Relaxed structures from a DFT study of the aqueous cleavage of the Si-C bond of Si(OH)3-CH2CH2SiH3 (a cluster model of SiC or SiCO) by F⁻; 3 further explicit waters

They can include metastable forms and fragments. Learned potentials proposed many of the starting structures.

The reactants' complex (2 C, 1 F, 16 H, 6 O and 2 Si atoms, charge -1, singlet), relaxed in B3LYP-D4 in a continuum of water:
27
pbc="F F F"
O -0.482 1.247 -0.442
Si -0.309 -0.312 0.063
O -1.135 -0.557 1.468
O 1.287 -0.669 0.268
C -1.009 -1.441 -1.232
C -0.422 -1.237 -2.648
Si -1.151 -2.397 -3.927
F 1.317 2.317 3.077
O 2.877 1.224 1.344
O 0.052 0.185 3.77
O -0.428 3.205 1.408
H -0.477 1.971 0.241
H -0.695 -0.304 2.324
H 1.883 0.033 0.644
H -2.105 -1.302 -1.246
H -0.845 -2.48 -0.895
H -0.589 -0.201 -2.992
H 0.672 -1.38 -2.641
H -0.559 -2.17 -5.274
H -2.623 -2.205 -4.032
H -0.906 -3.816 -3.549
H 3.106 1.902 0.691
H 2.301 1.691 2.019
H 0.711 -0.466 4.053
H 0.575 1.008 3.539
H -1.275 3.263 1.875
H 0.232 2.891 2.094

The products' complex (2 C, 1 F, 16 H, 6 O and 2 Si atoms, charge -1, singlet), relaxed in B3LYP-D4 in a continuum of water:
27
pbc="F F F"
O 0.765 -1.969 -0.895
Si 1.068 -1.05 -2.139
O -0.062 0.086 -2.483
O 2.545 -0.301 -2.144
C -1.123 1.008 2.206
C 0.148 0.959 1.346
Si 0.431 2.48 0.288
F 1.22 -1.942 -3.499
O -2.453 -0.044 -1.216
O -1.564 -2.123 0.262
O 2.391 -1.986 1.196
H -2.027 1.118 1.584
H -0.939 0.047 -2.021
H 2.681 0.401 -1.491
H -1.105 1.856 2.91
H -1.241 0.086 2.799
H 1.041 0.831 1.983
H 0.126 0.085 0.675
H 0.627 3.688 1.138
H -0.728 2.747 -0.604
H 1.646 2.317 -0.557
H -2.556 0.723 -0.632
H -2.236 -0.803 -0.612
H -0.659 -2.103 -0.192
H -1.96 -2.97 0.009
H 2.181 -1.177 1.685
H 1.781 -1.962 0.401

An intermediate (2 C, 1 F, 16 H, 6 O and 2 Si atoms, charge -1, singlet), relaxed in B3LYP-D4 in a continuum of water:
27
pbc="F F F"
O 1.153 0.629 -2.087
Si 1.118 1.153 -0.411
O -0.177 2.208 -0.721
O 2.688 1.766 -0.506
C 0.79 -0.575 0.263
C -0.677 -0.793 0.704
Si -1.003 -2.517 1.358
F 1.071 1.814 1.322
O -2.32 1.273 -2.231
O 0.826 0.678 3.729
O -0.787 -1.012 -2.969
H 1.233 1.351 -2.728
H -0.902 -1.696 -2.293
H -0.445 2.705 0.065
H 1.06 -1.321 -0.503
H 1.463 -0.755 1.118
H -1.369 -0.615 -0.136
H -0.962 -0.069 1.487
H -0.137 -2.81 2.534
H -2.42 -2.695 1.781
H -0.706 -3.54 0.317
H 2.968 2.184 0.321
H -1.592 1.65 -1.685
H 0.902 1.06 2.824
H 0.196 -0.05 3.631
H -0.033 -0.45 -2.635
H -1.938 0.426 -2.545

A reactant or product on its own (2 C, 10 H, 3 O and 2 Si atoms, singlet), relaxed in B3LYP-D4 in a continuum of water:
17
pbc="F F F"
O -1.854 1.642 1.897
Si -0.856 1.4 0.607
O 0.334 2.491 0.941
O -1.606 1.749 -0.821
C -0.248 -0.343 0.462
C 0.759 -0.572 -0.691
Si 1.381 -2.34 -0.791
H -2.669 1.12 1.948
H 1.064 2.581 0.31
H -1.974 2.636 -0.953
H -1.127 -1.002 0.342
H 0.203 -0.617 1.432
H 1.636 0.091 -0.582
H 0.302 -0.316 -1.662
H 0.245 -3.281 -0.992
H 2.072 -2.723 0.47
H 2.336 -2.516 -1.918
